Relaxed surfaces of ZnAlSbTe (R3m)

Miller indices refer to the conventional cell with roughly a = 4.3 Å, c = 42.0 Å. A slab's termination, or an adsorbate's site, needn't be the most stable one. Unless it was free, the lattice is the bulk crystal's, which may come from another functional.

A (11-20) slab (10 Al, 10 Sb, 10 Te and 10 Zn atoms), relaxed in r2SCAN+rVV10:
40
Lattice="7.4274 0 0 2.4758 14.0035 0 0 0 22.8564" pbc="T T F"
Sb 2.372 6.198 6.759
Sb 4.827 9.694 6.76
Te 7.423 2.616 6.903
Te 7.401 13.107 6.901
Zn 7.167 0.205 7.602
Zn 2.239 3.768 7.595
Al 4.641 7.163 7.586
Al 7.105 10.617 7.597
Al 1.405 6.869 9.15
Al 3.872 10.402 9.148
Zn 6.323 3.425 9.17
Sb 6.315 6.03 9.248
Zn 6.31 13.949 9.172
Te 3.822 2.533 9.264
Sb 8.792 9.554 9.269
Te 3.815 13.059 9.282
Te 7.505 2.557 11.428
Zn 2.586 3.448 11.428
Sb 2.551 6.055 11.428
Al 5.064 6.896 11.428
Sb 5.019 9.591 11.428
Al 7.529 10.429 11.428
Te 7.498 13.088 11.428
Zn 2.572 13.975 11.428
Te 3.822 2.533 13.592
Sb 6.315 6.03 13.609
Sb 8.792 9.554 13.587
Te 3.815 13.059 13.575
Zn 6.323 3.425 13.687
Al 1.405 6.869 13.707
Al 3.872 10.402 13.708
Zn 6.31 13.949 13.685
Zn 7.167 0.205 15.254
Zn 2.239 3.768 15.261
Al 4.641 7.163 15.271
Al 7.105 10.617 15.259
Te 7.423 2.616 15.954
Te 7.401 13.107 15.956
Sb 2.372 6.198 16.097
Sb 4.827 9.694 16.097

A (1 0 -1 16) slab (10 Al, 10 Sb, 10 Te and 10 Zn atoms), relaxed in r2SCAN+rVV10 with the first 8 atoms held:
40
Lattice="4.2882 0 0 0 24.2568 0 0 0 22.8986" pbc="T T F"
Zn 0 6.079 11.428
Zn 0 12.142 11.43
Sb 2.144 22.747 11.44
Te 2.144 4.543 11.456
Te 2.144 10.597 11.47
Sb 2.144 16.672 11.455
Al 0 18.177 11.471
Al 0 24.248 11.462
Sb 2.144 10.378 6.78
Sb 2.144 16.41 6.774
Te 2.144 22.619 6.941
Te 2.144 4.454 6.95
Al 0 17.678 7.535
Al 0 11.665 7.575
Zn 0 5.704 7.702
Zn 0 23.843 7.663
Zn 2.144 9.273 9.135
Zn 2.144 3.142 9.18
Al 2.144 15.193 9.204
Sb 0 19.699 9.24
Al 2.144 21.213 9.236
Te 0 1.575 9.302
Sb 0 13.642 9.298
Te 0 7.638 9.364
Sb 0 1.561 13.601
Te 0 7.637 13.577
Te 0 13.644 13.609
Sb 0 19.704 13.647
Al 2.144 3.098 13.732
Zn 2.144 9.271 13.702
Zn 2.144 15.235 13.671
Al 2.144 21.231 13.733
Al 0 5.666 15.238
Zn 0 11.71 15.263
Zn 0 17.713 15.307
Al 0 23.799 15.319
Te 2.144 10.448 16.011
Te 2.144 16.459 16.008
Sb 2.144 4.414 16.057
Sb 2.144 22.545 16.1

A (11-23) slab (10 Al, 10 Sb, 10 Te and 10 Zn atoms), relaxed in r2SCAN+rVV10 with the first 16 atoms held:
40
Lattice="7.4274 0 0 -1.2379 14.1667 0 0 0 24.4844" pbc="T T F"
Te 3.714 11.994 10.319
Zn 6.189 12.894 10.457
Te 0 1.271 10.846
Zn 2.476 2.185 10.986
Sb 2.476 4.75 11.379
Al 4.952 5.596 11.508
Sb 4.952 8.229 11.912
Al 0 9.068 12.04
Te 0 11.67 12.438
Zn 2.476 12.569 12.576
Te 3.714 0.946 12.966
Zn 6.189 1.861 13.106
Sb 6.189 4.425 13.498
Al 1.238 5.272 13.628
Sb 1.238 7.904 14.031
Al 3.714 8.743 14.159
Sb 2.249 5.446 6.755
Sb 4.728 9.035 7.314
Al 4.38 6.406 7.723
Te -0.17 12.371 8.075
Al -0.42 9.776 8.31
Te 3.47 1.707 8.548
Zn 2.067 13.377 8.873
Sb 6.206 5.131 9.201
Al 1.386 5.805 9.15
Zn 5.727 2.617 9.333
Sb 1.267 8.453 9.794
Al 3.765 9.359 9.76
Te 3.708 11.392 14.583
Zn 6.255 12.182 14.739
Te 0.192 0.636 14.996
Zn 2.711 1.895 15.249
Al 4.522 5.348 15.312
Al -0.463 8.689 15.814
Sb 2.234 4.307 15.958
Zn 2.04 12.22 16.374
Zn 5.652 0.621 16.454
Sb 4.66 7.73 16.472
Te -0.176 11.049 16.923
Te 3.462 0.37 17.492

A (0001) slab (4 Al, 4 Sb, 4 Te and 4 Zn atoms), relaxed in r2SCAN+rVV10 with the first 6 atoms held:
16
Lattice="4.2882 0 0 0 7.4274 0 0 0 28.2835" pbc="T T F"
Sb 0 2.476 13.254
Sb 2.144 6.189 13.254
Al 2.144 1.238 14.103
Al 0 4.952 14.103
Te 2.144 1.238 16.735
Te 0 4.952 16.735
Zn 0 4.979 8.391
Sb 0 0.005 9.457
Sb 2.144 3.795 9.554
Al 0 2.437 10.553
Al 2.144 6.296 10.607
Zn 2.144 3.722 17.721
Zn 0 0 17.76
Zn 0 2.384 20.31
Te 2.144 3.866 20.288
Te 0 7.292 20.298

A (11-20) slab (16 Al, 16 Sb, 16 Te and 16 Zn atoms), relaxed in r2SCAN+rVV10 with the first 16 atoms held:
64
Lattice="7.4274 0 0 2.4758 14.0035 0 0 0 29.2887" pbc="T T F"
Zn 3.714 0.025 13.572
Te 3.714 2.599 13.572
Zn 6.189 3.524 13.572
Sb 6.189 6.118 13.572
Al 1.238 6.975 13.572
Sb 8.665 9.638 13.572
Al 3.714 10.487 13.572
Te 3.714 13.119 13.572
Zn 7.427 0.025 15.716
Te 7.427 2.599 15.716
Zn 2.476 3.524 15.716
Sb 2.476 6.118 15.716
Al 4.952 6.975 15.716
Sb 4.952 9.638 15.716
Al 7.427 10.487 15.716
Te 7.427 13.119 15.716
Sb 2.264 6.256 6.703
Sb 4.717 9.76 6.705
Te 7.324 2.671 6.859
Te 7.303 13.17 6.863
Al 4.53 7.226 7.542
Zn 7.067 0.268 7.585
Zn 2.135 3.832 7.564
Al 6.992 10.68 7.561
Zn 3.729 0.016 9.121
Zn 6.215 3.49 9.114
Al 1.289 6.937 9.086
Al 3.758 10.471 9.088
Te 3.713 2.6 9.246
Sb 6.2 6.095 9.214
Sb 8.678 9.622 9.245
Te 3.712 13.127 9.273
Zn 7.417 0.04 11.433
Te 7.402 2.62 11.372
Zn 2.472 3.522 11.417
Sb 2.443 6.121 11.357
Al 4.948 6.964 11.396
Sb 4.917 9.653 11.354
Al 7.418 10.496 11.411
Te 7.401 13.15 11.369
Zn 3.704 0.04 17.856
Te 3.689 2.62 17.917
Zn 6.186 3.522 17.872
Sb 6.157 6.121 17.931
Al 1.235 6.964 17.893
Sb 8.631 9.653 17.935
Al 3.704 10.496 17.878
Te 3.687 13.15 17.919
Te 7.427 2.6 20.043
Sb 4.964 9.622 20.043
Te 7.425 13.127 20.016
Sb 2.487 6.095 20.075
Zn 0.015 0.016 20.167
Zn 2.501 3.49 20.175
Al 5.003 6.937 20.203
Al 7.471 10.471 20.2
Zn 3.353 0.268 21.704
Zn 5.848 3.832 21.724
Al 8.244 7.226 21.747
Al 3.279 10.68 21.728
Te 3.61 2.671 22.43
Te 3.589 13.17 22.426
Sb 5.978 6.256 22.586
Sb 8.431 9.76 22.584

A (1 0 -1 16) slab (16 Al, 16 Sb, 16 Te and 16 Zn atoms), relaxed in r2SCAN+rVV10 with the first 16 atoms held:
64
Lattice="4.2882 0 0 0 24.2568 0 0 0 29.3304" pbc="T T F"
Sb 0 1.523 13.584
Al 2.144 3.024 13.605
Te 0 7.575 13.6
Zn 2.144 9.112 13.572
Te 0 13.63 13.614
Zn 2.144 15.174 13.574
Sb 0 19.705 13.599
Al 2.144 21.21 13.615
Sb 2.144 4.555 15.728
Al 0 6.056 15.749
Te 2.144 10.608 15.744
Zn 0 12.144 15.716
Zn 0 18.207 15.718
Sb 2.144 22.737 15.743
Te 2.144 16.662 15.758
Al 0 24.242 15.759
Sb 2.144 10.352 6.716
Sb 2.144 16.366 6.706
Te 2.144 4.46 6.912
Te 2.144 22.595 6.883
Al 0 11.626 7.527
Al 0 17.625 7.499
Zn 0 23.811 7.638
Zn 0 5.7 7.676
Zn 2.144 3.13 9.135
Zn 2.144 9.263 9.081
Al 2.144 15.144 9.124
Sb 0 19.643 9.207
Al 2.144 21.168 9.161
Te 0 1.556 9.266
Te 0 7.644 9.337
Sb 0 13.597 9.265
Sb 2.144 22.7 11.348
Te 2.144 4.541 11.399
Zn 0 6.102 11.412
Te 2.144 10.578 11.438
Zn 0 12.148 11.419
Sb 2.144 16.6 11.383
Al 0 24.235 11.443
Al 0 18.143 11.459
Al 2.144 3.008 17.934
Al 2.144 9.077 17.905
Te 0 13.61 17.95
Zn 2.144 15.177 17.86
Te 0 19.681 17.935
Zn 2.144 21.253 17.881
Sb 0 1.468 17.962
Sb 0 7.539 17.963
Te 2.144 16.732 20.021
Sb 2.144 4.503 20.129
Sb 2.144 10.636 20.066
Te 2.144 22.717 20.078
Zn 0 0.042 20.187
Al 0 6.036 20.243
Al 0 12.18 20.221
Zn 0 18.352 20.174
Al 2.144 14.76 21.695
Zn 2.144 20.778 21.735
Zn 2.144 2.513 21.788
Al 2.144 8.615 21.784
Te 0 1.265 22.513
Sb 0 13.52 22.539
Te 0 19.528 22.488
Sb 0 7.368 22.595
